Relaxed structures: P63/mmc Pm(0001) on P63mc AlN(0001)A

3 cells of Pm(0001) on 4 of AlN(0001)A, with [01-10] along [11-20]; the film is strained by −2.2% and −2.2% in the plane and +3.0% along its normal. The learned potential PET-MAD placed the film on the substrate, for up to three pairs of terminations. DFT then relaxed up to 6 Å on each side of the interface, with the rest of the substrate held and the rest of the film rigid, and the same atoms of each slab alone.

The interface (Al36N36Pm12), relaxed in r2SCAN+rVV10:
84
Lattice="6.2031 0 0 -3.1016 5.3721 0 0 0 46.08" pbc="T T F"
Al 4.652 2.683 6.647
N 4.652 1.018 7.489
N -0.111 3.517 7.492
N 3.21 3.516 7.491
N 1.548 0.893 7.733
Al 1.549 4.474 7.891
Al 0.085 1.739 8.249
Al 3.015 1.738 8.249
Al -1.552 4.575 8.249
N 1.549 4.475 9.906
N -0.009 1.795 10.113
N 3.11 1.794 10.113
N -1.552 4.465 10.113
Al 4.651 0.88 10.649
Al 0.01 3.589 10.649
Al 3.088 3.586 10.647
Al 1.55 0.893 10.666
N 1.551 0.895 12.543
N 4.652 0.895 12.543
N 0 3.581 12.543
N 3.102 3.581 12.543
Al 0 1.791 13.131
Al 3.102 1.791 13.131
Al -1.551 4.477 13.131
Al 1.551 4.477 13.131
N 0 1.791 15.029
N 3.102 1.791 15.029
N -1.551 4.477 15.029
N 1.551 4.477 15.029
Al 1.551 0.895 15.617
Al 4.652 0.895 15.617
Al 0 3.581 15.617
Al 3.102 3.581 15.617
N 1.551 0.895 17.514
N 4.652 0.895 17.514
N 0 3.581 17.514
N 3.102 3.581 17.514
Al 0 1.791 18.103
Al 3.102 1.791 18.103
Al -1.551 4.477 18.103
Al 1.551 4.477 18.103
N 0 1.791 20
N 3.102 1.791 20
N -1.551 4.477 20
N 1.551 4.477 20
Al 1.551 0.895 20.589
Al 4.652 0.895 20.589
Al 0 3.581 20.589
Al 3.102 3.581 20.589
N 1.551 0.895 22.486
N 4.652 0.895 22.486
N 0 3.581 22.486
N 3.102 3.581 22.486
Al -0.002 1.792 23.077
Al 3.104 1.792 23.077
Al -1.551 4.474 23.077
Al 1.551 4.477 23.077
N -0.001 1.791 24.975
N 3.103 1.791 24.975
N -1.551 4.474 24.974
N 1.55 4.477 24.965
Al 1.551 0.893 25.529
Al 4.654 0.882 25.581
Al 0.011 3.588 25.583
Al 3.089 3.588 25.581
N 1.553 0.892 27.448
N 4.653 0.935 27.461
N -0.034 3.562 27.462
N 3.131 3.559 27.46
Al -0.003 1.792 27.985
Al 3.107 1.79 27.972
Al -1.556 4.467 27.995
Pm 1.549 4.473 28.928
Pm 1.484 0.87 30.732
Pm -1.483 2.689 30.762
Pm 2.334 3.361 33.151
Pm -0.702 1.373 33.732
Pm -0.631 4.953 33.662
Pm 1.421 1.317 36.498
Pm -1.68 3.107 36.498
Pm 1.421 4.898 36.498
Pm 3.484 1.315 39.499
Pm 0.382 3.106 39.499
Pm -2.719 4.897 39.499

The strained slab of P63/mmc Pm(0001) alone (Pm12), relaxed in r2SCAN+rVV10:
12
Lattice="6.2031 0 0 -3.1016 5.3721 0 0 0 23.04" pbc="T T F"
Pm -1.895 3.301 7.349
Pm 1.204 1.516 7.405
Pm 1.189 5.103 7.413
Pm -0.831 1.578 10.22
Pm 2.277 3.343 10.215
Pm -0.856 5.131 10.222
Pm 1.208 1.518 13.247
Pm -1.894 3.308 13.247
Pm 1.208 5.099 13.247
Pm 3.27 1.516 16.247
Pm 0.169 3.307 16.247
Pm -2.933 5.097 16.247

The interface (Al36N36Pm12), relaxed in r2SCAN+rVV10:
84
Lattice="6.2031 0 0 -3.1016 5.3721 0 0 0 46.08" pbc="T T F"
N 3.122 3.594 6.847
N 1.55 0.866 6.851
N -0.026 3.592 6.85
Al -1.552 4.475 7.297
Al 0.213 1.912 7.384
Al 2.885 1.915 7.383
Al 1.548 4.227 7.383
N -0.023 1.776 9.238
N 3.123 1.777 9.237
N 1.55 4.501 9.237
N -1.551 4.476 9.266
Al 1.55 0.866 9.812
Al 4.651 0.894 9.838
Al -0.026 3.595 9.812
Al 3.126 3.595 9.812
N 1.551 0.895 11.709
N 4.652 0.895 11.709
N 0 3.581 11.709
N 3.102 3.581 11.709
Al 0 1.791 12.297
Al 3.102 1.791 12.297
Al -1.551 4.477 12.297
Al 1.551 4.477 12.297
N 0 1.791 14.195
N 3.102 1.791 14.195
N -1.551 4.477 14.195
N 1.551 4.477 14.195
Al 1.551 0.895 14.783
Al 4.652 0.895 14.783
Al 0 3.581 14.783
Al 3.102 3.581 14.783
N 1.551 0.895 16.681
N 4.652 0.895 16.681
N 0 3.581 16.681
N 3.102 3.581 16.681
Al 0 1.791 17.269
Al 3.102 1.791 17.269
Al -1.551 4.477 17.269
Al 1.551 4.477 17.269
N 0 1.791 19.167
N 3.102 1.791 19.167
N -1.551 4.477 19.167
N 1.551 4.477 19.167
Al 1.551 0.895 19.755
Al 4.652 0.895 19.755
Al 0 3.581 19.755
Al 3.102 3.581 19.755
N 1.551 0.895 21.653
N 4.652 0.895 21.653
N 0 3.581 21.653
N 3.102 3.581 21.653
Al 0 1.791 22.241
Al 3.102 1.791 22.241
Al -1.551 4.477 22.241
Al 1.551 4.477 22.241
N -0.007 1.788 24.13
N -1.53 4.47 24.119
N 1.544 4.476 24.124
N 3.096 1.798 24.233
Al 1.503 0.859 24.712
Al 4.686 0.865 24.725
Al 3.11 3.651 24.707
Al 0.008 3.574 24.776
N 1.523 0.866 26.611
N 4.643 0.881 26.635
N 3.127 3.648 26.6
Al 3.073 1.825 26.664
N 0.028 3.545 26.655
Al 0.001 1.762 27.314
Al -1.483 4.458 27.393
Al 1.559 4.462 27.39
N -0.152 1.599 29.142
Pm 3.785 1.487 29.713
Pm 0.407 3.453 30.288
Pm -2.679 5.142 30.404
Pm -1.673 3.29 33.229
Pm 1.405 5.263 33.234
Pm 1.549 1.607 33.286
Pm 3.542 1.542 36.182
Pm 0.44 3.333 36.182
Pm -2.661 5.123 36.182
Pm -0.599 1.54 39.182
Pm 2.503 3.331 39.182
Pm -0.599 5.122 39.182
